Relaxed point defects in Mo2AlC (P63/mmc)

Each is one defect in a periodic cell, named by the atoms that it adds and removes. Nearby atoms may have rearranged, and its site needn't be the most stable one. Unless it was free, the lattice is the bulk crystal's, which may come from another functional.

Cu in place of one Mo atom (Al24C24CuMo47), relaxed in r2SCAN:
96
Lattice="-9.034 -5.2158 0 9.034 -5.2158 0 0 0 13.454" pbc="T T T"
C -4.516 -7.821 0
C -3.011 -5.214 0
C 3.016 -5.214 0
C -4.513 -2.605 0
C -1.503 -2.609 0
C 1.507 -2.609 0
Mo -1.502 -9.56 1.201
Mo 1.507 -9.56 1.2
Mo -6.018 -6.953 1.205
Mo -3.013 -6.951 1.201
Mo 0.002 -6.954 1.2
Mo 3.017 -6.951 1.201
Mo 6.023 -6.953 1.205
Mo -4.514 -4.347 1.205
Mo -1.502 -4.344 1.205
Mo 1.507 -4.343 1.205
Mo 4.519 -4.347 1.205
Mo 0.002 -1.741 1.201
Al 0.003 -8.691 3.347
Al -3.001 -8.696 3.361
Al -7.525 -6.074 3.361
Al -4.507 -6.088 3.36
Al -1.495 -6.088 3.361
Al 1.501 -6.088 3.361
Al 4.512 -6.088 3.36
Al 7.531 -6.075 3.361
Al -6.027 -3.48 3.361
Al -3.009 -3.476 3.368
Al 0.003 -3.467 3.36
Al 3.013 -3.475 3.368
Mo -1.482 -9.549 5.531
Mo 1.487 -9.549 5.531
Mo -2.994 -6.961 5.53
Mo 0.003 -6.977 5.531
Mo 3 -6.961 5.53
Mo -4.501 -4.349 5.524
Mo -1.506 -4.332 5.524
Mo 1.512 -4.332 5.524
Mo 4.506 -4.348 5.524
Mo -3.018 -1.747 5.524
Mo 0.003 -1.72 5.53
Mo 3.024 -1.747 5.524
C 0.003 -10.412 6.736
C -4.522 -7.817 6.726
C -1.488 -7.831 6.736
C 1.494 -7.831 6.736
C -6.036 -5.205 6.727
C -3.017 -5.209 6.726
C 0.003 -5.233 6.727
C 3.023 -5.209 6.726
C 6.042 -5.205 6.727
C -4.506 -2.601 6.726
C -1.503 -2.616 6.726
C 1.508 -2.616 6.726
Mo -2.999 -8.665 7.907
Mo 3.005 -8.665 7.907
Mo -4.524 -6.078 7.943
Mo -1.521 -6.105 7.907
Mo 1.527 -6.105 7.907
Mo 4.529 -6.078 7.943
Mo -3.009 -3.476 7.913
Mo 0.003 -3.487 7.943
Mo 3.014 -3.476 7.913
Mo -1.475 -0.873 7.907
Mo 1.48 -0.873 7.907
Cu 0.002 -8.692 8.152
Al -1.495 -9.556 10.11
Al 1.5 -9.556 10.11
Al -2.983 -6.968 10.083
Al 0.003 -6.963 10.11
Al 2.989 -6.967 10.083
Al -1.513 -4.364 10.086
Al 1.519 -4.364 10.086
Al -4.525 -4.327 10.086
Al 4.531 -4.327 10.086
Al -2.987 -1.736 10.086
Al 0.002 -1.707 10.083
Al 2.992 -1.736 10.086
Mo 0.002 -8.692 12.241
Mo -4.514 -6.084 12.239
Mo 4.518 -6.084 12.239
Mo -3.009 -3.476 12.249
Mo 0.002 -3.475 12.239
Mo 3.014 -3.476 12.249
Mo -3.014 -8.69 12.255
Mo -1.508 -6.08 12.255
Mo 1.513 -6.08 12.255
Mo -6.015 -3.474 12.255
Mo -1.504 -0.873 12.255
Mo 1.509 -0.873 12.255
C -1.502 -7.823 13.452
C 1.507 -7.823 13.451
C -9.032 -5.213 13.452
C -6.017 -5.216 13.452
C 0.002 -5.211 13.452
C 6.022 -5.216 13.452

Cu in place of one Al atom (Al23C24CuMo48), relaxed in r2SCAN:
96
Lattice="-9.034 -5.2158 0 9.034 -5.2158 0 0 0 13.454" pbc="T T T"
C -6.029 -5.212 0.008
C -3.015 -5.213 0.011
C 0 -5.223 0.008
C 3.015 -5.213 0.011
C 6.029 -5.212 0.008
C -4.513 -2.606 0.011
C -1.506 -2.612 0.011
C 1.506 -2.612 0.011
C 4.513 -2.606 0.011
Mo -1.496 -9.557 1.17
Mo 1.496 -9.557 1.17
Mo -3.008 -6.956 1.201
Mo 0 -6.965 1.17
Mo 3.008 -6.956 1.201
Mo -4.517 -4.346 1.217
Mo -1.506 -4.347 1.217
Mo 1.506 -4.347 1.217
Mo 4.517 -4.346 1.217
Mo -3.011 -1.739 1.217
Mo 0 -1.734 1.201
Mo 3.011 -1.739 1.217
Al -2.913 -8.691 3.363
Cu 0 -8.693 3.363
Al 2.913 -8.691 3.363
Al -1.458 -6.172 3.363
Al 1.458 -6.172 3.363
Al -4.499 -6.095 3.363
Al 4.499 -6.095 3.363
Al -7.58 -6.001 3.363
Al 7.58 -6.001 3.363
Al -3.011 -3.477 3.363
Al 0 -3.457 3.363
Al 3.011 -3.477 3.363
Mo -3.008 -6.956 5.526
Mo 3.008 -6.956 5.526
Mo -4.517 -4.346 5.51
Mo -1.506 -4.347 5.51
Mo 1.506 -4.347 5.51
Mo 4.517 -4.346 5.51
Mo -3.011 -1.739 5.51
Mo 0 -1.734 5.526
Mo 3.011 -1.739 5.51
Mo -1.496 -9.557 5.557
Mo 1.496 -9.557 5.557
Mo 0 -6.965 5.557
C -6.029 -5.212 6.719
C -3.015 -5.213 6.716
C 0 -5.223 6.719
C 3.015 -5.213 6.716
C 6.029 -5.212 6.719
C -4.513 -2.606 6.716
C -1.506 -2.612 6.716
C 1.506 -2.612 6.716
C 4.513 -2.606 6.716
C -1.512 -7.82 6.753
C 1.512 -7.82 6.753
C 0 -0.007 6.753
Mo -4.521 -6.083 7.923
Mo -1.509 -6.079 7.935
Mo 1.509 -6.079 7.935
Mo 4.521 -6.083 7.923
Mo -6.015 -3.477 7.935
Mo -3.011 -3.477 7.92
Mo 0 -3.482 7.923
Mo 3.011 -3.477 7.92
Mo 6.015 -3.477 7.935
Mo -1.51 -0.876 7.935
Mo 1.51 -0.876 7.935
Mo 0 -8.693 7.958
Al -3.022 -6.948 10.09
Al 0 -6.936 10.09
Al 3.022 -6.948 10.09
Al -7.512 -4.356 10.09
Al -4.503 -4.354 10.09
Al 4.503 -4.354 10.09
Al 7.512 -4.356 10.09
Al -1.506 -4.331 10.09
Al 1.506 -4.331 10.09
Al 0 -1.751 10.09
Al -3.025 -1.747 10.09
Al 3.025 -1.747 10.09
Mo 0 -8.693 12.222
Mo -1.509 -6.079 12.246
Mo 1.509 -6.079 12.246
Mo -6.015 -3.477 12.246
Mo 6.015 -3.477 12.246
Mo -1.51 -0.876 12.246
Mo 1.51 -0.876 12.246
Mo -4.521 -6.083 12.258
Mo 4.521 -6.083 12.258
Mo -3.011 -3.477 12.261
Mo 0 -3.482 12.258
Mo 3.011 -3.477 12.261
C -1.512 -7.82 13.428
C 1.512 -7.82 13.428
C 0 -0.007 13.428

Cu in place of one C atom (Al24C23CuMo48), relaxed in r2SCAN:
96
Lattice="-9.034 -5.2158 0 9.034 -5.2158 0 0 0 13.454" pbc="T T T"
C -1.486 -7.857 0
C 1.486 -7.857 0
C -6.061 -5.216 0
C -3.011 -5.216 0
C 0 -5.216 0
C 3.011 -5.216 0
C 6.061 -5.216 0
C -4.517 -2.608 0
C -1.486 -2.574 0
C 1.486 -2.574 0
C 4.517 -2.608 0
Cu 0 0 0
Mo -3.033 -6.954 1.201
Mo 0 -6.987 1.181
Mo 3.033 -6.954 1.201
Mo -1.495 -4.365 1.201
Mo 1.495 -4.365 1.201
Mo -4.506 -4.328 1.201
Mo 4.506 -4.328 1.201
Mo -2.983 -1.722 1.181
Mo 2.983 -1.722 1.181
Mo -7.364 -4.252 1.381
Mo 7.364 -4.252 1.381
Mo 0 -1.928 1.381
Al 0 -8.66 3.387
Al -4.533 -6.068 3.369
Al -1.513 -6.108 3.369
Al 1.513 -6.108 3.369
Al 4.533 -6.068 3.369
Al 0 -3.58 3.406
Al -2.988 -3.472 3.369
Al 2.988 -3.472 3.369
Al -5.933 -3.426 3.406
Al 5.933 -3.426 3.406
Al -1.534 -0.886 3.387
Al 1.534 -0.886 3.387
Mo -3.013 -6.952 5.531
Mo 0 -6.954 5.535
Mo 3.013 -6.952 5.531
Mo -7.525 -4.345 5.511
Mo -4.514 -4.347 5.531
Mo -1.507 -4.349 5.531
Mo 1.507 -4.349 5.531
Mo 4.514 -4.347 5.531
Mo 7.525 -4.345 5.511
Mo -3.011 -1.739 5.535
Mo 0 -1.742 5.511
Mo 3.011 -1.739 5.535
C -1.506 -7.824 6.727
C 1.506 -7.824 6.727
C -6.023 -5.216 6.727
C -3.011 -5.216 6.727
C 0 -5.216 6.727
C 3.011 -5.216 6.727
C 6.023 -5.216 6.727
C -4.517 -2.608 6.727
C -1.506 -2.608 6.727
C 1.506 -2.608 6.727
C 4.517 -2.608 6.727
C 0 0 6.727
Mo 0 -8.689 7.943
Mo -4.514 -6.085 7.923
Mo -1.507 -6.082 7.923
Mo 1.507 -6.082 7.923
Mo 4.514 -6.085 7.923
Mo -6.023 -3.477 7.919
Mo -3.013 -3.48 7.923
Mo 0 -3.477 7.919
Mo 3.013 -3.48 7.923
Mo 6.023 -3.477 7.919
Mo -1.509 -0.871 7.943
Mo 1.509 -0.871 7.943
Al 0 -6.851 10.048
Al -3.101 -1.79 10.048
Al 3.101 -1.79 10.048
Al -2.988 -6.96 10.085
Al 2.988 -6.96 10.085
Al -4.533 -4.364 10.085
Al 4.533 -4.364 10.085
Al -7.5 -4.33 10.067
Al -1.513 -4.324 10.085
Al 1.513 -4.324 10.085
Al 7.5 -4.33 10.067
Al 0 -1.771 10.067
Mo 0 -8.503 12.073
Mo -1.67 -0.964 12.073
Mo 1.67 -0.964 12.073
Mo -4.506 -6.104 12.253
Mo -1.495 -6.066 12.253
Mo 1.495 -6.066 12.253
Mo 4.506 -6.104 12.253
Mo -6.051 -3.493 12.273
Mo -3.033 -3.478 12.253
Mo 3.033 -3.478 12.253
Mo 6.051 -3.493 12.273
Mo 0 -3.445 12.273
